Relaxed crystal structures

KPt4Ge12 (Im-3), relaxed in r2SCAN:
{"group": "Im-3", "cell": {"a": 8.696}, "sites": [["K", "2a", 0, 0, 0], ["Pt", "8c", 0.25, 0.25, 0.25], ["Ge", "24g", 0, 0.15, 0.3546]]}

HfPtGe (P63mc), relaxed in r2SCAN:
{"group": "P6_3mc", "cell": {"a": 4.278, "c": 6.7}, "sites": [["Hf", "2a", 0, 0, 0], ["Pt", "2b", "1/3", "2/3", 0.8335], ["Ge", "2b", "1/3", "2/3", 0.2272]]}

HfPtGe (P63mc), relaxed in r2SCAN:
{"group": "P6_3mc", "cell": {"a": 4.303, "c": 13.972}, "sites": [["Ge", "2a", 0, 0, 0.004], ["Pt", "2b", "1/3", "2/3", 0.0642], ["Hf", "2b", "1/3", "2/3", 0.6382], ["Ge", "2b", "1/3", "2/3", 0.2517], ["Pt", "2a", 0, 0, 0.311], ["Hf", "2b", "1/3", "2/3", 0.8757]]}

HfPtGe (P63mc), relaxed in r2SCAN:
{"group": "P6_3mc", "cell": {"a": 4.323, "c": 28.142}, "sites": [["Ge", "2b", "1/3", "2/3", 0], ["Pt", "2b", "1/3", "2/3", 0.53], ["Hf", "2a", 0, 0, 0.0611], ["Ge", "2b", "1/3", "2/3", 0.6243], ["Pt", "2a", 0, 0, 0.1556], ["Hf", "2b", "1/3", "2/3", 0.1874], ["Ge", "2a", 0, 0, 0.2504], ["Pt", "2b", "1/3", "2/3", 0.2816], ["Hf", "2b", "1/3", "2/3", 0.8137], ["Ge", "2b", "1/3", "2/3", 0.3771], ["Pt", "2b", "1/3", "2/3", 0.9073], ["Hf", "2a", 0, 0, 0.4434]]}

HfPtGe (P63mc), relaxed in r2SCANh:
{"group": "P6_3mc", "cell": {"a": 4.314, "c": 28.096}, "sites": [["Ge", "2b", "1/3", "2/3", 0], ["Pt", "2b", "1/3", "2/3", 0.5298], ["Hf", "2a", 0, 0, 0.0612], ["Ge", "2b", "1/3", "2/3", 0.6242], ["Pt", "2a", 0, 0, 0.1556], ["Hf", "2b", "1/3", "2/3", 0.1875], ["Ge", "2a", 0, 0, 0.2504], ["Pt", "2b", "1/3", "2/3", 0.2816], ["Hf", "2b", "1/3", "2/3", 0.8137], ["Ge", "2b", "1/3", "2/3", 0.3771], ["Pt", "2b", "1/3", "2/3", 0.9073], ["Hf", "2a", 0, 0, 0.4434]]}
